Relaxed structures from a DFT study of S on Ti's site in free-standing monolayer TiS3

They can include metastable forms and reference structures, such as a clean host or a free molecule. Learned potentials proposed many of the starting structures, and made any amorphous part.

A slab (S145Ti47, charge -2), relaxed in rev-vdW-DF2:
192
Lattice="20.3789 0 0 0 19.9702 0 0 0 22" pbc="T T F"
S 6.774 1.467 8.022
S 10.188 1.472 8.003
S 13.602 1.467 8.022
S 0 3.522 7.992
S 6.791 3.526 8.029
S 10.19 3.531 8.019
S 13.589 3.526 8.028
S 3.391 6.463 8.044
S 6.788 6.457 8.043
S 10.189 6.459 8.037
S 13.59 6.457 8.043
S 16.987 6.464 8.044
S 0 8.515 8.038
S 6.792 8.515 8.043
S 10.189 8.517 8.043
S 13.587 8.516 8.043
S 6.785 11.441 8.044
S 10.19 11.44 8.036
S 13.594 11.441 8.045
S 6.786 13.499 8.041
S 10.19 13.498 8.038
S 13.595 13.499 8.041
S 3.409 16.439 8.02
S 6.79 16.428 8.021
S 10.189 16.426 8.01
S 13.587 16.428 8.022
S 16.968 16.439 8.021
S 0.001 18.505 8.011
S 3.431 18.501 8.017
S 6.802 18.488 8.023
S 10.191 18.485 8.015
S 13.581 18.487 8.023
S 16.952 18.502 8.018
S -0.002 1.469 8.105
S 3.36 1.462 8.062
S 17.016 1.462 8.062
S 3.4 3.519 8.054
S 16.981 3.519 8.055
S 0 6.457 8.063
S 3.4 8.522 8.05
S 16.98 8.523 8.051
S 0 11.449 8.069
S 3.384 11.455 8.052
S 16.994 11.455 8.053
S 0.001 13.507 8.065
S 3.384 13.513 8.068
S 16.996 13.514 8.069
S -0.001 16.449 8.066
Ti 5.092 2.492 9.545
Ti 8.492 2.495 9.518
Ti 11.886 2.495 9.518
Ti 15.286 2.493 9.545
Ti 8.491 7.485 9.545
Ti 11.888 7.485 9.545
Ti 8.49 12.47 9.543
Ti 11.889 12.47 9.543
Ti 1.752 17.491 9.511
Ti 5.113 17.461 9.54
Ti 8.497 17.455 9.521
Ti 11.882 17.455 9.521
Ti 15.266 17.461 9.541
Ti 18.627 17.492 9.513
Ti 1.67 2.53 9.584
Ti 18.708 2.53 9.584
Ti 1.7 7.495 9.555
Ti 5.094 7.486 9.552
Ti 15.285 7.486 9.552
Ti 18.679 7.495 9.555
Ti 1.694 12.477 9.574
Ti 5.093 12.475 9.555
Ti 15.287 12.475 9.555
Ti 18.685 12.477 9.575
S 1.705 5.006 10.438
S 5.095 4.987 10.44
S 8.491 4.988 10.43
S 11.888 4.988 10.43
S 15.284 4.987 10.44
S 18.673 5.006 10.438
S 5.092 9.98 10.448
S 8.49 9.978 10.441
S 11.889 9.978 10.441
S 15.287 9.98 10.448
S 5.092 14.968 10.441
S 8.491 14.963 10.427
S 11.888 14.963 10.427
S 15.288 14.968 10.442
S 5.113 19.959 10.428
S 8.504 19.961 10.393
S 11.874 19.962 10.393
S 15.265 19.959 10.428
S 1.697 9.985 10.456
S 18.682 9.985 10.456
S 1.681 15.003 10.481
S 18.698 15.004 10.481
S 1.751 19.933 10.451
S 18.627 19.934 10.453
S 3.409 2.491 11.332
S 6.806 2.491 11.301
S 10.189 2.489 11.292
S 13.572 2.491 11.301
S 16.969 2.491 11.332
S 0 2.57 11.306
S 0 7.488 11.331
S 3.397 7.482 11.33
S 6.795 7.482 11.323
S 10.189 7.48 11.32
S 13.584 7.482 11.323
S 16.982 7.483 11.33
S 3.396 12.481 11.338
S 6.794 12.474 11.325
S 10.19 12.471 11.319
S 13.585 12.474 11.325
S 16.983 12.481 11.338
S 0.002 17.43 11.257
S 3.415 17.467 11.326
S 6.805 17.459 11.309
S 10.19 17.456 11.299
S 13.575 17.459 11.309
S 16.965 17.468 11.327
S 0 12.47 11.356
S -0.001 19.511 12.008
Ti 0 4.982 12.21
Ti 3.393 4.976 12.222
Ti 6.792 4.98 12.209
Ti 10.189 4.979 12.204
Ti 13.586 4.98 12.209
Ti 16.986 4.977 12.222
Ti 0 9.968 12.235
Ti 3.398 9.975 12.228
Ti 6.794 9.978 12.22
Ti 10.189 9.977 12.216
Ti 13.585 9.978 12.22
Ti 16.981 9.975 12.228
Ti 3.408 14.977 12.23
Ti 6.801 14.97 12.21
Ti 10.19 14.967 12.203
Ti 13.578 14.971 12.21
Ti 16.972 14.977 12.231
Ti 6.828 19.94 12.176
Ti 10.189 19.938 12.171
Ti 13.55 19.94 12.176
Ti 3.467 0.018 12.269
Ti 16.911 0.019 12.27
Ti 0.001 14.905 12.285
S 1.684 18.972 13.628
S 18.693 18.973 13.629
S 5.276 1.041 13.692
S 8.538 1.014 13.663
S 11.84 1.015 13.663
S 15.102 1.042 13.692
S 1.683 3.909 13.687
S 8.489 3.95 13.717
S 18.696 3.909 13.687
S 5.085 3.961 13.738
S 11.889 3.95 13.717
S 15.293 3.962 13.738
S 1.708 5.975 13.745
S 5.105 6.02 13.702
S 8.496 6.009 13.708
S 11.883 6.009 13.708
S 15.274 6.021 13.702
S 18.671 5.975 13.745
S 1.701 8.928 13.725
S 8.493 8.948 13.724
S 11.885 8.948 13.724
S 18.678 8.928 13.725
S 5.099 8.957 13.741
S 15.28 8.957 13.741
S 1.7 10.986 13.749
S 5.098 11.015 13.717
S 8.492 11.006 13.724
S 11.886 11.006 13.724
S 15.281 11.016 13.717
S 18.679 10.986 13.749
S 8.497 13.942 13.714
S 11.882 13.942 13.714
S 5.11 13.96 13.74
S 15.27 13.96 13.741
S 5.107 16.018 13.708
S 8.497 16 13.713
S 11.883 16 13.713
S 15.272 16.019 13.709
S 8.498 18.928 13.706
S 11.88 18.928 13.706
S 1.729 13.922 13.752
S 18.651 13.921 13.752
S 1.701 15.981 13.774
S 18.68 15.982 13.774
S 5.114 18.964 13.776
S 15.264 18.965 13.777
S 2.068 0.964 14.007
S 18.311 0.965 14.008
